Relaxed structures from a DFT study of the CsCl-type RuSi(110) / 6.7 Cl atoms per nm² / CsCl-type RuSi(110) junction

They can include metastable forms and reference structures, such as a clean host or a free molecule. Learned potentials proposed many of the starting structures, and made any amorphous part.

The stack (Cl4Ru51Si51), relaxed in r2SCAN under constraints:
106
Lattice="7.137 0 0 2.379 8.411 0 0 0 35" pbc="T T F"
Si 3.569 0 6.5
Ru 5.948 0.841 6.5
Si 1.19 1.682 6.5
Ru 3.568 2.523 6.5
Si 5.948 3.364 6.5
Ru 1.189 4.206 6.5
Si 3.568 5.047 6.5
Ru 5.948 5.888 6.5
Si 8.327 6.729 6.5
Ru 3.568 7.57 6.5
Si 0 0 8.56
Ru 2.379 0.841 8.56
Si 4.758 1.682 8.56
Ru 7.137 2.523 8.56
Si 2.379 3.364 8.56
Ru 4.758 4.206 8.56
Si 7.137 5.047 8.56
Ru 2.379 5.888 8.56
Si 4.758 6.729 8.56
Ru 7.137 7.57 8.56
Ru 5.945 0.837 10.63
Si 1.194 1.686 10.588
Ru 3.578 2.528 10.61
Si 5.945 3.37 10.596
Ru 1.191 4.211 10.608
Si 3.562 5.048 10.606
Ru 5.944 5.885 10.617
Si 8.327 6.727 10.599
Ru 3.566 7.566 10.612
Si 5.954 8.402 10.604
Ru 2.386 0.849 12.615
Ru 7.15 2.542 12.633
Si 7.125 0.007 12.712
Si 4.752 1.684 12.728
Si 2.375 3.37 12.738
Ru 4.757 4.206 12.661
Si 7.155 5.044 12.736
Ru 2.374 5.885 12.653
Si 4.751 6.722 12.727
Ru 7.131 7.524 12.687
Si 3.569 0.001 14.642
Ru 5.973 0.894 14.675
Si 1.179 1.685 14.665
Ru 3.517 2.48 14.705
Si 5.928 3.355 14.694
Ru 8.323 4.252 14.726
Si 3.553 5.052 14.699
Ru 3.57 7.594 14.653
Ru 5.876 5.839 14.801
Si 8.365 6.742 14.834
Cl 5.612 0.175 17.172
Cl 3.918 2.946 17.172
Cl 7.887 3.765 17.172
Si 5.539 5.991 17.172
Ru 7.796 6.108 17.172
Cl 3.998 7.721 17.172
Ru 5.875 5.839 19.543
Si 8.364 6.742 19.511
Ru 3.516 2.48 19.64
Ru 8.323 4.252 19.619
Si 3.552 5.052 19.645
Si 3.569 0.001 19.702
Ru 5.972 0.894 19.669
Si 1.178 1.685 19.679
Si 5.927 3.354 19.65
Ru 3.569 7.594 19.691
Si 7.124 0.007 21.632
Si 4.751 1.684 21.616
Si 2.374 3.37 21.607
Si 7.154 5.044 21.608
Si 4.75 6.722 21.617
Ru 2.385 0.849 21.73
Ru 7.15 2.542 21.711
Ru 4.757 4.206 21.683
Ru 2.373 5.885 21.691
Ru 7.13 7.524 21.658
Ru 5.944 0.837 23.714
Ru 3.577 2.528 23.734
Si 5.944 3.37 23.748
Ru 8.327 4.211 23.736
Si 3.561 5.048 23.738
Ru 5.943 5.885 23.727
Si 8.326 6.726 23.745
Ru 3.565 7.566 23.732
Si 5.953 8.402 23.741
Si 1.193 1.686 23.756
Si 7.136 0 25.784
Ru 2.378 0.841 25.784
Si 4.757 1.682 25.784
Ru 7.136 2.523 25.784
Si 2.378 3.364 25.784
Ru 4.757 4.205 25.784
Si 7.136 5.047 25.784
Ru 2.378 5.888 25.784
Si 4.757 6.729 25.784
Ru 7.136 7.57 25.784
Si 3.567 0 27.844
Ru 5.946 0.841 27.844
Si 1.188 1.682 27.844
Ru 3.567 2.523 27.844
Si 5.946 3.364 27.844
Ru 8.325 4.205 27.844
Si 3.567 5.047 27.844
Ru 5.946 5.888 27.844
Si 8.325 6.729 27.844
Ru 3.567 7.57 27.844

The stack (Cl4Ru51Si51), relaxed in r2SCAN under constraints:
106
Lattice="7.137 0 0 2.379 8.411 0 0 0 35" pbc="T T F"
Si 3.569 0 6.5
Ru 5.948 0.841 6.5
Si 1.19 1.682 6.5
Ru 3.568 2.523 6.5
Si 5.948 3.364 6.5
Ru 1.189 4.206 6.5
Si 3.568 5.047 6.5
Ru 5.948 5.888 6.5
Si 8.327 6.729 6.5
Ru 3.568 7.57 6.5
Si 0 0 8.56
Ru 2.379 0.841 8.56
Si 4.758 1.682 8.56
Ru 7.137 2.523 8.56
Si 2.379 3.364 8.56
Ru 4.758 4.206 8.56
Si 7.137 5.047 8.56
Ru 2.379 5.888 8.56
Si 4.758 6.729 8.56
Ru 7.137 7.57 8.56
Ru 5.944 0.838 10.618
Si 1.186 1.692 10.596
Ru 3.564 2.518 10.603
Si 5.93 3.378 10.625
Ru 1.189 4.204 10.607
Si 3.571 5.044 10.599
Ru 5.944 5.888 10.609
Si 8.336 6.719 10.619
Ru 3.578 7.581 10.618
Si 5.946 8.406 10.597
Ru 7.15 2.523 12.639
Ru 4.761 4.183 12.634
Ru 2.366 5.899 12.619
Ru 7.11 7.558 12.647
Ru 2.391 0.872 12.654
Si 4.77 1.691 12.722
Si 2.389 3.409 12.749
Si 7.132 5.043 12.746
Si 2.381 8.398 12.716
Si 4.735 6.689 12.766
Si 3.549 0.035 14.627
Ru 5.959 0.844 14.662
Si 1.192 1.691 14.659
Si 5.895 3.393 14.7
Ru 1.211 4.219 14.718
Ru 5.939 5.883 14.733
Si 8.362 6.683 14.665
Ru 3.559 7.556 14.711
Ru 3.57 2.509 14.8
Si 3.385 5.164 15.411
Cl 5.608 0.786 17.121
Si 3.78 2.148 17.121
Cl 7.884 3.537 17.121
Ru 4.761 4.308 17.121
Cl 6.377 6.33 17.121
Cl 3.811 8.234 17.121
Si 3.382 5.165 18.825
Ru 3.57 2.508 19.442
Si 5.894 3.394 19.541
Ru 1.211 4.218 19.524
Ru 5.939 5.883 19.508
Ru 3.558 7.555 19.531
Si 3.548 0.035 19.615
Ru 5.959 0.844 19.58
Si 1.192 1.691 19.583
Si 8.361 6.683 19.577
Si 4.77 1.691 21.519
Si 2.388 3.408 21.492
Si 7.132 5.042 21.496
Si 4.735 6.688 21.476
Si 2.381 8.398 21.525
Ru 2.391 0.871 21.588
Ru 7.15 2.523 21.602
Ru 4.761 4.182 21.608
Ru 2.365 5.899 21.622
Ru 7.109 7.558 21.594
Ru 5.944 0.838 23.624
Si 1.185 1.692 23.645
Ru 3.563 2.518 23.638
Si 5.93 3.378 23.616
Ru 8.325 4.204 23.634
Si 3.571 5.044 23.643
Ru 5.944 5.888 23.633
Si 8.336 6.718 23.622
Ru 3.578 7.581 23.623
Si 5.946 8.406 23.645
Si 0 0 25.681
Ru 2.378 0.841 25.681
Si 4.758 1.682 25.681
Ru 7.137 2.523 25.681
Si 2.378 3.364 25.681
Ru 4.758 4.205 25.681
Si 7.137 5.046 25.681
Ru 2.378 5.887 25.681
Si 4.758 6.729 25.681
Ru 7.136 7.57 25.681
Si 3.568 0 27.741
Ru 5.947 0.841 27.741
Si 1.189 1.682 27.741
Ru 3.568 2.523 27.741
Si 5.947 3.364 27.741
Ru 1.189 4.205 27.741
Si 3.568 5.046 27.741
Ru 5.947 5.887 27.741
Si 8.326 6.729 27.741
Ru 3.568 7.57 27.741

The stack (Cl4Ru51Si51), relaxed in r2SCAN under constraints:
106
Lattice="7.137 0 0 2.379 8.411 0 0 0 35" pbc="T T F"
Si 3.569 0 6.5
Ru 5.948 0.841 6.5
Si 1.19 1.682 6.5
Ru 3.568 2.523 6.5
Si 5.948 3.364 6.5
Ru 1.189 4.206 6.5
Si 3.568 5.047 6.5
Ru 5.948 5.888 6.5
Si 8.327 6.729 6.5
Ru 3.568 7.57 6.5
Si 0 0 8.56
Ru 2.379 0.841 8.56
Si 4.758 1.682 8.56
Ru 7.137 2.523 8.56
Si 2.379 3.364 8.56
Ru 4.758 4.206 8.56
Si 7.137 5.047 8.56
Ru 2.379 5.888 8.56
Si 4.758 6.729 8.56
Ru 7.137 7.57 8.56
Ru 5.942 0.839 10.62
Si 1.184 1.69 10.602
Ru 3.564 2.522 10.612
Si 5.93 3.377 10.624
Ru 8.324 4.202 10.603
Si 3.569 5.047 10.601
Ru 5.947 5.886 10.621
Si 8.343 6.716 10.617
Ru 3.579 7.583 10.599
Si 5.946 8.401 10.593
Ru 2.384 0.837 12.641
Ru 7.152 2.534 12.642
Ru 2.378 5.911 12.601
Si 4.77 1.682 12.719
Si 2.394 3.401 12.738
Ru 4.76 4.179 12.659
Si 7.134 5.052 12.747
Ru 7.124 7.564 12.659
Si 2.381 8.394 12.719
Si 4.75 6.682 12.772
Si 3.57 0.002 14.648
Si 1.18 1.65 14.6
Ru 5.951 0.86 14.677
Si 5.864 3.399 14.741
Ru 1.247 4.266 14.681
Si 8.377 6.709 14.679
Ru 3.569 7.53 14.719
Ru 3.486 2.471 14.777
Ru 5.94 5.85 14.756
Si 3.602 5.053 15.342
Cl 5.971 1.396 17.097
Si 2.947 2.422 17.097
Cl 1.073 3.715 17.097
Ru 4.736 3.843 17.097
Cl 6.744 6.629 17.097
Cl 3.865 8.134 17.097
Si 3.602 5.053 18.852
Ru 3.485 2.47 19.417
Ru 5.94 5.85 19.438
Si 3.569 0.002 19.546
Ru 5.951 0.86 19.517
Si 5.863 3.399 19.453
Ru 1.247 4.265 19.513
Si 8.376 6.709 19.515
Ru 3.569 7.529 19.475
Si 1.179 1.65 19.594
Si 7.133 5.052 21.447
Si 4.749 6.682 21.421
Si 4.77 1.682 21.475
Si 2.393 3.401 21.456
Ru 4.759 4.179 21.534
Ru 7.123 7.564 21.535
Si 2.38 8.394 21.475
Ru 2.383 0.836 21.553
Ru 7.151 2.534 21.552
Ru 2.377 5.911 21.593
Ru 5.941 0.839 23.574
Si 1.183 1.69 23.592
Ru 3.563 2.522 23.582
Si 5.929 3.377 23.57
Ru 8.323 4.203 23.591
Si 3.568 5.047 23.593
Ru 5.945 5.886 23.573
Si 8.342 6.716 23.577
Ru 3.577 7.584 23.595
Si 5.945 8.401 23.601
Si 7.136 0 25.633
Ru 2.378 0.841 25.633
Si 4.757 1.682 25.633
Ru 7.136 2.523 25.633
Si 2.378 3.364 25.633
Ru 4.757 4.206 25.633
Si 7.136 5.047 25.633
Ru 2.378 5.888 25.633
Si 4.757 6.729 25.633
Ru 7.136 7.57 25.633
Si 3.567 0 27.694
Ru 5.946 0.841 27.694
Si 1.188 1.682 27.694
Ru 3.567 2.523 27.694
Si 5.946 3.364 27.694
Ru 8.325 4.206 27.694
Si 3.567 5.047 27.694
Ru 5.946 5.888 27.694
Si 8.325 6.729 27.694
Ru 3.567 7.57 27.694

The stack (Cl4Ru51Si51), relaxed in r2SCAN under constraints:
106
Lattice="7.137 0 0 2.379 8.411 0 0 0 35" pbc="T T F"
Si 3.569 0 6.5
Ru 5.948 0.841 6.5
Si 1.19 1.682 6.5
Ru 3.568 2.523 6.5
Si 5.948 3.364 6.5
Ru 1.189 4.206 6.5
Si 3.568 5.047 6.5
Ru 5.948 5.888 6.5
Si 8.327 6.729 6.5
Ru 3.568 7.57 6.5
Si 0 0 8.56
Ru 2.379 0.841 8.56
Si 4.758 1.682 8.56
Ru 7.137 2.523 8.56
Si 2.379 3.364 8.56
Ru 4.758 4.206 8.56
Si 7.137 5.047 8.56
Ru 2.379 5.888 8.56
Si 4.758 6.729 8.56
Ru 7.137 7.57 8.56
Si 3.563 0.004 10.605
Ru 5.953 0.845 10.63
Si 1.197 1.682 10.6
Ru 3.568 2.52 10.61
Si 5.957 3.356 10.604
Ru 1.188 4.202 10.611
Si 3.566 5.048 10.589
Ru 5.944 5.886 10.607
Si 8.32 6.731 10.592
Ru 3.57 7.576 10.621
Ru 4.758 4.197 12.619
Ru 2.368 5.881 12.636
Ru 7.126 7.561 12.64
Si 7.13 0.01 12.739
Ru 2.388 0.855 12.668
Si 4.757 1.674 12.739
Ru 7.177 2.533 12.686
Si 2.387 3.355 12.725
Si 7.134 5.051 12.721
Si 4.751 6.743 12.712
Si 5.967 3.359 14.617
Si 3.56 0.004 14.737
Ru 5.9 0.797 14.7
Ru 3.575 2.585 14.711
Si 3.544 5.075 14.651
Ru 5.901 5.846 14.668
Si 8.309 6.74 14.693
Ru 3.578 7.585 14.688
Si 1.229 1.642 14.839
Ru 8.342 4.288 14.785
Cl 6.473 1.42 17.166
Ru 1.598 2.414 17.166
Cl 3.827 3.063 17.166
Si 8.169 4.609 17.166
Cl 6.119 5.663 17.166
Cl 3.248 7.016 17.166
Si 1.229 1.642 19.493
Ru 8.342 4.288 19.547
Si 3.56 0.005 19.595
Ru 5.9 0.797 19.632
Ru 3.574 2.585 19.621
Si 8.309 6.741 19.639
Ru 3.578 7.585 19.644
Si 5.967 3.359 19.716
Si 3.544 5.076 19.681
Ru 5.9 5.846 19.664
Si 7.13 0.01 21.593
Si 4.757 1.674 21.593
Ru 7.177 2.534 21.646
Si 2.387 3.356 21.607
Si 7.134 5.052 21.611
Si 4.751 6.743 21.62
Ru 2.387 0.855 21.664
Ru 4.758 4.197 21.713
Ru 2.367 5.881 21.696
Ru 7.126 7.561 21.692
Si 3.563 0.004 23.727
Ru 5.952 0.846 23.703
Si 1.196 1.682 23.733
Ru 3.568 2.521 23.723
Si 5.957 3.356 23.729
Ru 8.324 4.203 23.722
Si 3.565 5.049 23.743
Ru 5.944 5.886 23.725
Si 8.32 6.731 23.74
Ru 3.57 7.576 23.711
Si 7.136 0 25.772
Ru 2.378 0.841 25.772
Si 4.757 1.683 25.772
Ru 7.136 2.524 25.772
Si 2.378 3.365 25.772
Ru 4.757 4.206 25.772
Si 7.136 5.047 25.772
Ru 2.378 5.888 25.772
Si 4.757 6.729 25.772
Ru 7.136 7.57 25.772
Si 3.568 0 27.832
Ru 5.947 0.841 27.832
Si 1.189 1.683 27.832
Ru 3.568 2.524 27.832
Si 5.947 3.365 27.832
Ru 8.326 4.206 27.832
Si 3.568 5.047 27.832
Ru 5.947 5.888 27.832
Si 8.326 6.729 27.832
Ru 3.568 7.57 27.832

The stack (Cl4Ru50Si50), relaxed in r2SCAN under constraints:
104
Lattice="7.137 0 0 2.379 8.411 0 0 0 35" pbc="T T F"
Si 3.569 0 6.5
Ru 5.948 0.841 6.5
Si 1.19 1.682 6.5
Ru 3.568 2.523 6.5
Si 5.948 3.364 6.5
Ru 1.189 4.206 6.5
Si 3.568 5.047 6.5
Ru 5.948 5.888 6.5
Si 8.327 6.729 6.5
Ru 3.568 7.57 6.5
Si 0 0 8.56
Ru 2.379 0.841 8.56
Si 4.758 1.682 8.56
Ru 7.137 2.523 8.56
Si 2.379 3.364 8.56
Ru 4.758 4.206 8.56
Si 7.137 5.047 8.56
Ru 2.379 5.888 8.56
Si 4.758 6.729 8.56
Ru 7.137 7.57 8.56
Si 3.565 -0.001 10.6
Ru 5.947 0.841 10.618
Si 1.193 1.683 10.601
Ru 3.573 2.524 10.62
Si 5.951 3.371 10.598
Ru 1.197 4.211 10.604
Si 3.568 5.047 10.607
Ru 5.939 5.883 10.604
Si 8.323 6.723 10.598
Ru 3.563 7.569 10.62
Ru 2.379 0.841 12.649
Ru 7.155 2.549 12.624
Ru 7.118 7.544 12.624
Si 4.761 1.684 12.721
Ru 4.764 4.214 12.652
Ru 2.372 5.88 12.652
Si 9.512 8.409 12.721
Si 2.381 3.363 12.757
Si 7.137 5.047 12.754
Si 4.756 6.73 12.757
Ru 5.947 0.841 14.629
Si 1.18 1.695 14.705
Ru 3.603 2.523 14.712
Si 5.969 3.343 14.713
Ru 8.309 4.179 14.732
Si 3.569 5.047 14.699
Ru 5.964 5.915 14.731
Si 8.304 6.75 14.712
Ru 3.534 7.571 14.711
Si 5.957 8.399 14.706
Cl 3.89 2.009 17.182
Cl 1.613 4.637 17.182
Cl 5.521 5.454 17.182
Cl 3.233 8.074 17.182
Ru 8.307 4.178 19.633
Ru 5.962 5.914 19.633
Ru 5.945 0.84 19.736
Si 1.178 1.694 19.659
Ru 3.601 2.523 19.653
Si 5.967 3.342 19.652
Si 3.567 5.046 19.665
Si 8.302 6.75 19.652
Ru 3.532 7.57 19.653
Si 5.955 8.398 19.659
Si 4.759 1.684 21.643
Si 2.379 3.363 21.607
Si 7.135 5.046 21.611
Si 4.754 6.729 21.607
Si 9.51 8.408 21.643
Ru 2.377 0.84 21.716
Ru 7.153 2.548 21.741
Ru 4.763 4.213 21.712
Ru 2.37 5.879 21.712
Ru 7.117 7.543 21.741
Ru 5.945 0.84 23.746
Ru 3.571 2.524 23.744
Ru 3.561 7.568 23.745
Si 1.191 1.682 23.764
Si 5.949 3.37 23.766
Ru 1.195 4.21 23.76
Si 3.566 5.046 23.757
Ru 5.937 5.882 23.761
Si 8.321 6.722 23.766
Si 5.942 8.41 23.764
Si 7.135 -0.001 25.804
Ru 2.377 0.84 25.804
Si 4.756 1.682 25.804
Ru 7.135 2.523 25.804
Si 2.377 3.364 25.804
Ru 4.756 4.205 25.804
Si 7.135 5.046 25.804
Ru 2.377 5.887 25.804
Si 4.756 6.728 25.804
Ru 7.135 7.569 25.804
Si 3.566 -0.001 27.864
Ru 5.945 0.84 27.864
Si 1.187 1.682 27.864
Ru 3.566 2.523 27.864
Si 5.945 3.364 27.864
Ru 8.324 4.205 27.864
Si 3.566 5.046 27.864
Ru 5.945 5.887 27.864
Si 8.324 6.728 27.864
Ru 3.566 7.569 27.864

The stack (Cl4Ru51Si51), relaxed in r2SCAN under constraints:
106
Lattice="7.137 0 0 2.379 8.411 0 0 0 35" pbc="T T F"
Si 3.569 0 6.5
Ru 5.948 0.841 6.5
Si 1.19 1.682 6.5
Ru 3.568 2.523 6.5
Si 5.948 3.364 6.5
Ru 1.189 4.206 6.5
Si 3.568 5.047 6.5
Ru 5.948 5.888 6.5
Si 8.327 6.729 6.5
Ru 3.568 7.57 6.5
Si 0 0 8.56
Ru 2.379 0.841 8.56
Si 4.758 1.682 8.56
Ru 7.137 2.523 8.56
Si 2.379 3.364 8.56
Ru 4.758 4.206 8.56
Si 7.137 5.047 8.56
Ru 2.379 5.888 8.56
Si 4.758 6.729 8.56
Ru 7.137 7.57 8.56
Si 3.563 -0.001 10.598
Ru 5.954 0.85 10.626
Si 1.187 1.688 10.598
Ru 3.571 2.523 10.613
Si 5.955 3.363 10.603
Ru 1.192 4.206 10.617
Si 3.574 5.043 10.597
Ru 5.946 5.886 10.606
Si 8.323 6.727 10.593
Ru 3.56 7.565 10.619
Ru 2.375 0.84 12.632
Ru 4.766 4.214 12.637
Ru 7.132 7.559 12.632
Si 0.009 0.004 12.731
Si 4.76 1.686 12.713
Ru 7.155 2.547 12.692
Si 2.383 3.358 12.733
Si 7.122 5.049 12.737
Ru 2.371 5.873 12.659
Si 4.763 6.732 12.731
Si 3.534 0.019 14.674
Ru 5.914 0.804 14.674
Ru 3.574 2.523 14.669
Si 5.976 3.367 14.749
Si 3.578 5.056 14.665
Ru 5.932 5.858 14.709
Si 8.326 6.706 14.672
Ru 3.588 7.602 14.704
Si 1.205 1.676 14.779
Ru 1.231 4.214 14.819
Cl 5.701 0.768 17.129
Cl 6.402 6.325 17.149
Cl 3.625 3.08 17.172
Si 1.637 4.22 17.189
Cl 3.295 7.072 17.155
Ru 7.144 2.609 17.627
Si 1.311 1.804 19.37
Si 6.07 3.536 19.467
Ru 6.015 0.937 19.64
Ru 1.347 4.403 19.562
Ru 6.032 6.026 19.616
Ru 3.668 7.719 19.616
Si 3.628 0.166 19.657
Ru 3.66 2.654 19.654
Si 3.669 5.2 19.656
Si 8.429 6.854 19.666
Si 0.098 0.154 21.572
Si 4.861 1.817 21.585
Ru 7.234 2.685 21.633
Si 2.465 3.496 21.578
Si 7.209 5.185 21.577
Si 4.848 6.874 21.585
Ru 2.458 0.979 21.682
Ru 4.854 4.352 21.675
Ru 2.471 6.032 21.685
Ru 7.215 7.694 21.69
Si 3.643 0.147 23.703
Ru 6.037 0.99 23.694
Si 1.271 1.832 23.703
Ru 3.658 2.666 23.703
Si 6.048 3.501 23.694
Ru 1.281 4.345 23.702
Si 3.669 5.182 23.709
Ru 6.037 6.025 23.714
Si 8.415 6.872 23.721
Ru 3.651 7.711 23.71
Si 0.088 0.142 25.753
Ru 2.467 0.983 25.753
Si 4.846 1.824 25.753
Ru 7.225 2.665 25.753
Si 2.467 3.507 25.753
Ru 4.846 4.348 25.753
Si 7.225 5.189 25.753
Ru 2.467 6.03 25.753
Si 4.846 6.871 25.753
Ru 7.225 7.712 25.753
Si 3.656 0.142 27.813
Ru 6.035 0.983 27.813
Si 1.277 1.824 27.813
Ru 3.656 2.665 27.813
Si 6.035 3.507 27.813
Ru 1.277 4.348 27.813
Si 3.656 5.189 27.813
Ru 6.035 6.03 27.813
Si 8.414 6.871 27.813
Ru 3.656 7.712 27.813

The stack (Cl4Ru51Si51), relaxed in r2SCAN under constraints:
106
Lattice="7.137 0 0 2.379 8.411 0 0 0 35" pbc="T T F"
Si 3.569 0 6.5
Ru 5.948 0.841 6.5
Si 1.19 1.682 6.5
Ru 3.568 2.523 6.5
Si 5.948 3.364 6.5
Ru 1.189 4.206 6.5
Si 3.568 5.047 6.5
Ru 5.948 5.888 6.5
Si 8.327 6.729 6.5
Ru 3.568 7.57 6.5
Si 0 0 8.56
Ru 2.379 0.841 8.56
Si 4.758 1.682 8.56
Ru 7.137 2.523 8.56
Si 2.379 3.364 8.56
Ru 4.758 4.206 8.56
Si 7.137 5.047 8.56
Ru 2.379 5.888 8.56
Si 4.758 6.729 8.56
Ru 7.137 7.57 8.56
Si 3.565 0.008 10.604
Ru 5.951 0.842 10.609
Si 1.202 1.677 10.625
Ru 3.573 2.525 10.61
Si 5.957 3.355 10.603
Ru 8.324 4.2 10.601
Si 3.566 5.047 10.592
Ru 5.94 5.884 10.612
Si 8.316 6.735 10.611
Ru 3.575 7.579 10.618
Ru 7.137 2.527 12.644
Ru 4.756 4.194 12.642
Ru 2.373 5.871 12.616
Ru 7.136 7.577 12.63
Si 7.137 0.006 12.732
Ru 2.394 0.862 12.676
Si 2.371 3.357 12.743
Si 7.135 5.053 12.715
Si 4.764 6.747 12.733
Si 4.759 1.668 12.75
Si 3.588 5.022 14.65
Si 8.305 6.757 14.648
Ru 5.945 0.847 14.693
Si 5.928 3.383 14.688
Ru 8.314 4.212 14.677
Ru 5.957 5.906 14.684
Ru 3.526 7.509 14.668
Si 1.241 1.682 14.779
Ru 3.586 2.575 14.791
Si 6.017 8.393 14.991
Ru 2.272 0.664 16.733
Cl 6.267 1.589 17.127
Cl 1.541 4.262 17.14
Cl 3.155 7.228 17.136
Si 3.283 2.738 17.229
Cl 5.894 5.606 17.168
Si 3.581 0.633 18.863
Ru 6.072 1.295 19.582
Si 1.366 2.117 19.627
Ru 3.782 3.071 19.574
Si 6.09 3.898 19.621
Ru 1.328 4.63 19.616
Si 3.776 5.508 19.646
Ru 6.152 6.442 19.579
Si 8.46 7.246 19.641
Ru 3.747 8.042 19.557
Si 0.179 0.477 21.545
Si 4.963 7.254 21.529
Si 4.936 2.128 21.559
Si 2.545 3.85 21.581
Si 7.311 5.545 21.567
Ru 2.571 6.365 21.637
Ru 2.563 1.342 21.652
Ru 7.288 2.992 21.657
Ru 4.953 4.712 21.676
Ru 7.337 8.04 21.705
Si 3.753 0.486 23.702
Ru 6.137 1.33 23.704
Si 1.386 2.151 23.667
Ru 3.758 3.01 23.69
Si 6.134 3.845 23.705
Ru 1.378 4.684 23.676
Si 3.758 5.538 23.704
Ru 6.131 6.368 23.709
Si 8.498 7.222 23.68
Ru 3.753 8.048 23.68
Si 0.187 0.484 25.739
Ru 2.566 1.325 25.739
Si 4.945 2.166 25.739
Ru 7.324 3.007 25.739
Si 2.566 3.848 25.739
Ru 4.945 4.689 25.739
Si 7.324 5.53 25.739
Ru 2.566 6.371 25.739
Si 4.945 7.212 25.739
Ru 7.324 8.054 25.739
Si 3.756 0.484 27.8
Ru 6.135 1.325 27.8
Si 1.377 2.166 27.8
Ru 3.756 3.007 27.8
Si 6.135 3.848 27.8
Ru 1.377 4.689 27.8
Si 3.756 5.53 27.8
Ru 6.135 6.371 27.8
Si 8.514 7.212 27.8
Ru 3.756 8.054 27.8

The stack (Cl4Ru51Si51), relaxed in r2SCAN under constraints:
106
Lattice="7.137 0 0 2.379 8.411 0 0 0 35" pbc="T T F"
Si 3.569 0 6.5
Ru 5.948 0.841 6.5
Si 1.19 1.682 6.5
Ru 3.568 2.523 6.5
Si 5.948 3.364 6.5
Ru 1.189 4.206 6.5
Si 3.568 5.047 6.5
Ru 5.948 5.888 6.5
Si 8.327 6.729 6.5
Ru 3.568 7.57 6.5
Si 0 0 8.56
Ru 2.379 0.841 8.56
Si 4.758 1.682 8.56
Ru 7.137 2.523 8.56
Si 2.379 3.364 8.56
Ru 4.758 4.206 8.56
Si 7.137 5.047 8.56
Ru 2.379 5.888 8.56
Si 4.758 6.729 8.56
Ru 7.137 7.57 8.56
Si 3.564 0.003 10.602
Ru 5.945 0.84 10.607
Si 1.183 1.683 10.597
Ru 3.56 2.516 10.626
Si 5.949 3.362 10.607
Ru 1.19 4.206 10.625
Si 3.572 5.049 10.59
Ru 5.952 5.889 10.609
Si 8.332 6.729 10.592
Ru 3.571 7.572 10.612
Ru 4.757 4.212 12.634
Ru 7.139 7.576 12.628
Si 7.126 0.006 12.727
Ru 2.344 0.828 12.683
Si 4.758 1.686 12.733
Ru 7.126 2.5 12.656
Si 2.384 3.362 12.734
Si 7.142 5.038 12.71
Ru 2.394 5.904 12.651
Si 4.757 6.722 12.73
Si 3.573 0.008 14.62
Ru 5.95 0.795 14.707
Ru 3.608 2.565 14.698
Si 5.93 3.384 14.681
Ru 8.319 4.209 14.673
Si 3.555 5.045 14.742
Ru 5.976 5.915 14.666
Si 8.364 6.69 14.694
Si 1.197 1.697 14.792
Ru 3.57 7.51 14.811
Cl 5.806 0.392 17.186
Ru 0.913 1.023 17.186
Cl 3.176 1.941 17.186
Cl 7.776 3.744 17.186
Cl 5.841 6.202 17.186
Si 3.818 7.22 17.186
Si 1.196 1.697 19.58
Si 3.555 5.045 19.629
Ru 3.569 7.51 19.56
Ru 5.949 0.795 19.664
Ru 3.608 2.565 19.674
Si 5.929 3.385 19.69
Ru 8.319 4.209 19.699
Ru 5.976 5.915 19.705
Si 8.363 6.69 19.678
Si 3.572 0.008 19.752
Si 7.125 0.006 21.644
Si 4.757 1.686 21.638
Si 2.384 3.362 21.637
Si 4.757 6.722 21.641
Ru 2.343 0.828 21.689
Ru 7.125 2.5 21.716
Ru 4.757 4.212 21.738
Si 7.141 5.038 21.662
Ru 2.393 5.904 21.721
Ru 7.139 7.576 21.744
Ru 3.559 2.516 23.745
Ru 1.19 4.207 23.746
Si 3.563 0.003 23.769
Ru 5.945 0.841 23.764
Si 1.183 1.683 23.774
Si 5.949 3.362 23.764
Si 3.572 5.05 23.781
Ru 5.951 5.889 23.762
Si 8.331 6.729 23.779
Ru 3.57 7.573 23.759
Si -0.001 0 25.811
Ru 2.378 0.841 25.811
Si 4.757 1.682 25.811
Ru 7.136 2.524 25.811
Si 2.378 3.365 25.811
Ru 4.757 4.206 25.811
Si 7.136 5.047 25.811
Ru 2.378 5.888 25.811
Si 4.757 6.729 25.811
Ru 7.136 7.57 25.811
Si 3.568 0 27.871
Ru 5.947 0.841 27.871
Si 1.189 1.682 27.871
Ru 3.568 2.524 27.871
Si 5.947 3.365 27.871
Ru 1.189 4.206 27.871
Si 3.568 5.047 27.871
Ru 5.947 5.888 27.871
Si 8.326 6.729 27.871
Ru 3.568 7.57 27.871
